Relaxed structures from a DFT study of the etch step HBr(g) → Br (on 1 Sn) + H (on 1 O) (HBr splitting its H-Br bond, starting over Sn and O) on bare rutile SnO2(110)

They can include metastable forms, forms that only their symmetry keeps from distorting, and reference structures, such as a clean host or a free molecule. Many lattices were held, and may come from another functional. Learned potentials proposed many of the starting structures, and made any amorphous part.

A slab (1 Br, 1 H, 96 O and 48 Sn atoms), relaxed in r2SCAN+rVV10 with the first 72 atoms held:
146
Lattice="11.7086 0 0 4.0184 10.9974 0 0 0 27.5" pbc="T T F"
O 7.163 0.916 6
O 9.784 2.749 6
O 12.405 4.582 6
O 3.318 6.415 6
O 5.939 8.248 6
O 8.56 10.081 6
Sn 5.852 0 7.164
Sn 8.473 1.833 7.164
Sn 11.095 3.666 7.164
Sn 13.716 5.498 7.164
Sn 4.628 7.331 7.164
Sn 7.25 9.164 7.164
O 9.682 0.104 7.285
O 4.644 1.728 7.286
O 12.303 1.937 7.285
O 7.265 3.561 7.286
O 3.216 3.77 7.285
O 9.886 5.394 7.286
O 5.837 5.603 7.285
O 12.507 7.226 7.286
O 8.458 7.436 7.285
O 3.42 9.059 7.286
O 11.079 9.269 7.285
O 6.041 10.892 7.286
Sn 11.706 0 7.57
Sn 2.619 1.833 7.57
Sn 5.24 3.666 7.57
Sn 7.861 5.498 7.57
Sn 10.482 7.331 7.57
Sn 13.104 9.164 7.57
O 7.163 0.916 8.616
O 9.784 2.749 8.616
O 12.405 4.582 8.616
O 3.318 6.415 8.616
O 5.939 8.248 8.616
O 8.56 10.08 8.616
O 11.706 0 9.556
O 2.619 1.833 9.556
O 5.24 3.666 9.556
O 7.861 5.499 9.556
O 10.482 7.332 9.556
O 13.103 9.165 9.556
Sn 7.163 0.916 10.634
Sn 9.784 2.749 10.634
Sn 12.405 4.582 10.634
Sn 3.317 6.415 10.634
Sn 5.939 8.248 10.634
Sn 8.56 10.081 10.634
O 9.226 0.756 10.745
O 5.099 1.077 10.744
O 11.847 2.589 10.745
O 7.72 2.91 10.744
O 2.76 4.421 10.745
O 10.341 4.743 10.744
O 5.381 6.254 10.745
O 12.962 6.576 10.744
O 8.002 8.087 10.745
O 3.875 8.409 10.744
O 10.623 9.92 10.745
O 6.496 10.242 10.744
Sn 1.308 0.916 10.898
Sn 3.929 2.749 10.898
Sn 6.551 4.582 10.898
Sn 9.172 6.415 10.898
Sn 11.793 8.248 10.898
Sn 14.414 10.081 10.898
O 11.706 0 12.166
O 2.619 1.833 12.166
O 5.24 3.666 12.166
O 7.861 5.498 12.166
O 10.482 7.331 12.166
O 13.104 9.164 12.166
O 7.179 0.946 12.726
O 12.371 4.577 12.727
O 3.324 6.412 12.717
O 5.942 8.242 12.722
O 8.56 10.074 12.716
O 9.775 2.762 12.75
Sn 5.858 0.006 13.966
Sn 13.707 5.495 13.968
Sn 4.624 7.334 13.992
Sn 7.248 9.169 13.991
O 4.678 1.671 14.131
Sn 8.491 1.846 14.057
Sn 11.076 3.654 14.059
O 3.17 3.825 14.118
O 12.549 7.175 14.132
O 3.459 9.002 14.14
O 11.043 9.33 14.118
O 6.082 10.836 14.139
O 9.646 0.157 14.154
O 12.266 1.989 14.154
O 7.298 3.521 14.19
Sn 5.228 3.663 14.23
O 9.912 5.349 14.191
O 5.8 5.662 14.158
Sn 10.489 7.342 14.231
O 8.415 7.491 14.158
Sn 11.706 0.001 14.258
Sn 2.616 1.833 14.256
Sn 7.858 5.504 14.251
Sn 13.104 9.167 14.256
O 7.138 0.897 15.321
O 12.431 4.599 15.324
O 3.32 6.408 15.332
O 5.939 8.248 15.336
O 8.565 10.076 15.331
O 9.787 2.744 15.434
O 5.163 3.682 16.244
O 10.494 7.41 16.246
O 2.637 1.82 16.281
O 7.82 5.559 16.316
O 13.109 9.143 16.281
O 4.044 10.958 16.278
Sn 7.149 0.919 17.305
Sn 12.406 4.596 17.308
Sn 3.321 6.413 17.319
Sn 5.926 8.267 17.318
Sn 8.56 10.077 17.317
O 9.146 0.773 17.525
Sn 9.785 2.746 17.537
O 11.858 2.67 17.528
O 7.693 2.872 17.454
O 10.385 4.755 17.456
O 5.127 1.023 17.608
O 2.727 4.485 17.632
Sn 6.493 4.539 17.607
O 5.37 6.309 17.629
Sn 9.232 6.454 17.609
O 13.003 6.531 17.61
O 7.955 8.117 17.629
O 3.912 8.344 17.629
O 10.574 9.973 17.632
O 6.545 10.184 17.628
Sn 1.3 0.933 17.729
Sn 14.402 10.095 17.728
Sn 3.909 2.74 17.751
Sn 11.809 8.265 17.752
O 11.695 0.016 18.893
O 2.62 1.814 18.922
O 5.254 3.679 18.882
O 7.87 5.485 18.902
O 10.464 7.325 18.884
O 13.119 9.163 18.922
H 8.284 4.893 19.563
Br 9.662 2.929 20.079
